Relaxed structures: F-43m InP(110) on P42/nmc HfO2(001)

3 cells of InP(110) on 6 of HfO2(001), with [1-1-2] along [100]; the film is strained by +4.9% and −1.1% in the plane and −0.9% along its normal. The learned potential PET-MAD placed the film on the substrate, for up to three pairs of terminations. DFT then relaxed up to 6 Å on each side of the interface, with the rest of the substrate held and the rest of the film rigid, and the same atoms of each slab alone.

The interface (42 Hf, 33 In, 84 O and 33 P atoms), relaxed in r2SCAN+rVV10:
192
Lattice="7.1284 0 0 0 10.6927 0 0 0 53.76" pbc="T T F"
O 1.755 0.008 6.754
O 5.319 0.008 6.754
O 1.755 3.572 6.754
O 5.319 3.572 6.754
O 1.755 7.136 6.754
O 5.319 7.136 6.754
Hf 1.76 1.789 7.698
Hf 5.324 1.789 7.698
Hf 1.76 5.354 7.698
Hf 5.324 5.354 7.698
Hf 1.76 8.918 7.698
Hf 5.324 8.918 7.698
O 3.543 1.791 8.632
O 7.107 1.791 8.632
O 3.543 5.355 8.632
O 7.107 5.355 8.632
O 3.543 8.92 8.632
O 7.107 8.92 8.632
O 1.761 0.007 9.363
O 5.325 0.007 9.363
O 1.761 3.571 9.363
O 5.325 3.571 9.363
O 1.761 7.135 9.363
O 5.325 7.135 9.363
Hf 3.541 0.001 10.336
Hf 7.105 0.001 10.336
Hf 3.541 3.565 10.336
Hf 7.105 3.565 10.336
Hf 3.541 7.129 10.336
Hf 7.105 7.129 10.336
O 3.56 1.783 11.335
O 7.124 1.783 11.335
O 3.56 5.347 11.335
O 7.124 5.347 11.335
O 3.56 8.911 11.335
O 7.124 8.911 11.335
O 1.784 0 11.933
O 5.348 0 11.933
O 1.784 3.564 11.933
O 5.348 3.564 11.933
O 1.784 7.129 11.933
O 5.348 7.129 11.933
Hf 1.782 1.782 12.946
Hf 5.346 1.782 12.946
Hf 1.782 5.346 12.946
Hf 5.346 5.346 12.946
Hf 1.782 8.911 12.946
Hf 5.346 8.911 12.946
O 0 1.782 13.984
O 3.564 1.782 13.984
O 0 5.346 13.984
O 3.564 5.346 13.984
O 0 8.911 13.984
O 3.564 8.911 13.984
O 1.782 0 14.484
O 5.346 0 14.484
O 1.782 3.564 14.484
O 5.346 3.564 14.484
O 1.782 7.128 14.484
O 5.346 7.128 14.484
Hf 0 0 15.522
Hf 3.564 0 15.522
Hf 0 3.564 15.522
Hf 3.564 3.564 15.522
Hf 0 7.128 15.522
Hf 3.564 7.128 15.522
O 0 1.782 16.561
O 3.564 1.782 16.561
O 0 5.346 16.561
O 3.564 5.346 16.561
O 0 8.911 16.561
O 3.564 8.911 16.561
O 1.782 0 17.06
O 5.346 0 17.06
O 1.782 3.564 17.06
O 5.346 3.564 17.06
O 1.782 7.128 17.06
O 5.346 7.128 17.06
Hf 1.782 1.782 18.098
Hf 5.346 1.782 18.098
Hf 1.782 5.346 18.098
Hf 5.346 5.346 18.098
Hf 1.782 8.911 18.098
Hf 5.346 8.911 18.098
O 0.003 1.674 19.089
O 3.557 1.754 19.121
O 7.126 5.164 19.098
O 3.565 5.356 19.107
O 3.57 8.684 19.061
O 7.118 8.932 19.134
O 5.284 10.635 19.546
O 1.806 3.509 19.74
O 1.716 7.066 19.686
O 5.348 3.483 19.756
O 5.459 7.025 19.818
O 1.865 10.567 19.755
Hf 7.065 10.665 20.533
Hf 3.543 7.133 20.601
Hf 3.541 3.562 20.741
Hf 7.115 3.577 20.728
Hf 3.645 0.043 20.77
Hf 0.069 7.135 20.877
O 0.359 1.7 21.567
O 3.816 5.413 21.641
O 4.06 8.831 21.573
O 3.736 1.802 21.675
O 0.412 5.319 21.693
O 0.285 9.003 21.73
O 5.511 0.063 22.082
O 2.001 7.322 22.405
O 2.383 3.547 22.604
O 5.903 3.509 22.556
O 2.372 10.667 22.689
O 5.955 7.136 22.828
Hf 2.238 5.444 23.223
Hf 5.304 9.012 23.217
Hf 6.413 1.537 23.334
Hf 1.553 9.049 23.488
Hf 2.727 1.766 23.593
Hf 5.75 5.225 23.616
O 6.918 10.049 24.039
O 4.692 1.781 24.307
O 0.882 2.018 24.317
O 3.866 5.581 24.265
O 3.636 8.889 24.323
O 0.59 5.283 24.357
P 0.851 7.956 26.053
P 2.873 0.794 26.271
P 5.6 4.37 26.258
In 5.105 1.903 26.53
In 0.719 5.445 26.527
In 3.145 8.98 26.476
In 6.825 8.918 28.144
In 4.387 5.328 28.237
P 6.612 0.796 28.262
In 1.815 1.76 28.309
P 2.051 4.342 28.337
P 4.472 7.913 28.302
P 3.111 0.806 30.315
P 5.549 4.371 30.321
In 0.793 5.339 30.339
P 0.8 7.954 30.276
In 3.185 8.89 30.325
In 5.489 1.753 30.355
P 6.731 0.805 32.38
In 1.98 1.75 32.381
P 1.979 4.369 32.38
In 4.356 5.314 32.381
P 4.355 7.934 32.38
In 6.732 8.879 32.381
P 3.167 0.805 34.442
In 5.544 1.75 34.442
P 5.543 4.369 34.442
In 0.791 5.314 34.442
P 0.791 7.934 34.442
In 3.168 8.879 34.442
P 6.731 0.805 36.503
In 1.98 1.75 36.504
P 1.979 4.369 36.503
In 4.356 5.314 36.504
P 4.355 7.934 36.503
In 6.732 8.879 36.504
P 3.167 0.805 38.565
In 5.544 1.75 38.565
P 5.543 4.369 38.565
In 0.791 5.314 38.565
P 0.791 7.934 38.565
In 3.168 8.879 38.565
P 6.731 0.805 40.626
In 1.98 1.75 40.627
P 1.979 4.369 40.626
In 4.356 5.314 40.627
P 4.355 7.934 40.626
In 6.732 8.879 40.627
P 3.144 0.82 42.709
In 5.531 1.764 42.655
P 5.52 4.384 42.709
In 0.778 5.328 42.655
P 0.768 7.949 42.709
In 3.155 8.892 42.655
P 6.724 0.799 44.736
P 1.972 4.364 44.736
P 4.348 7.928 44.736
In 1.959 1.752 44.816
In 4.335 5.316 44.816
In 6.711 8.881 44.816
In 5.214 2.011 46.361
In 0.462 5.575 46.361
In 2.838 9.139 46.361
P 3.032 0.902 46.999
P 5.409 4.466 46.999
P 0.656 8.03 46.999

The strained slab of F-43m InP(110) alone (33 In and 33 P atoms), relaxed in r2SCAN+rVV10:
66
Lattice="7.1284 0 0 0 10.6927 0 0 0 34.56" pbc="T T F"
P 3.016 0.918 6.775
P 5.392 4.483 6.775
P 0.639 8.047 6.775
In 5.199 2.026 7.416
In 0.447 5.589 7.416
In 2.822 9.154 7.416
P 6.712 0.813 9.046
In 1.957 1.764 8.955
P 1.96 4.378 9.046
In 4.334 5.328 8.955
P 4.336 7.942 9.046
In 6.71 8.892 8.955
P 3.129 0.835 11.074
In 5.519 1.778 11.121
P 5.505 4.399 11.075
In 0.766 5.342 11.121
P 0.753 7.963 11.075
In 3.142 8.906 11.121
P 6.717 0.82 13.157
In 1.965 1.765 13.158
P 1.965 4.384 13.157
In 4.341 5.329 13.158
P 4.341 7.948 13.157
In 6.718 8.893 13.158
P 3.153 0.82 15.219
In 5.529 1.765 15.219
P 5.529 4.384 15.219
In 0.777 5.329 15.219
P 0.777 7.948 15.219
In 3.153 8.893 15.219
P 6.717 0.82 17.28
In 1.965 1.765 17.281
P 1.965 4.384 17.28
In 4.341 5.329 17.281
P 4.341 7.948 17.28
In 6.718 8.893 17.281
P 3.153 0.82 19.342
In 5.529 1.765 19.342
P 5.529 4.384 19.342
In 0.777 5.329 19.342
P 0.777 7.948 19.342
In 3.153 8.893 19.342
P 6.717 0.82 21.403
In 1.965 1.765 21.404
P 1.965 4.384 21.403
In 4.341 5.329 21.404
P 4.341 7.948 21.403
In 6.718 8.893 21.404
In 5.516 1.778 23.432
In 0.764 5.343 23.432
In 3.14 8.907 23.432
P 3.13 0.835 23.486
P 5.506 4.399 23.486
P 0.754 7.963 23.486
P 6.71 0.814 25.513
P 1.958 4.378 25.513
P 4.334 7.943 25.513
In 1.945 1.767 25.593
In 4.321 5.331 25.593
In 6.697 8.895 25.593
In 5.2 2.025 27.138
In 0.448 5.59 27.138
In 2.824 9.154 27.138
P 3.018 0.917 27.776
P 5.394 4.481 27.776
P 0.642 8.045 27.776
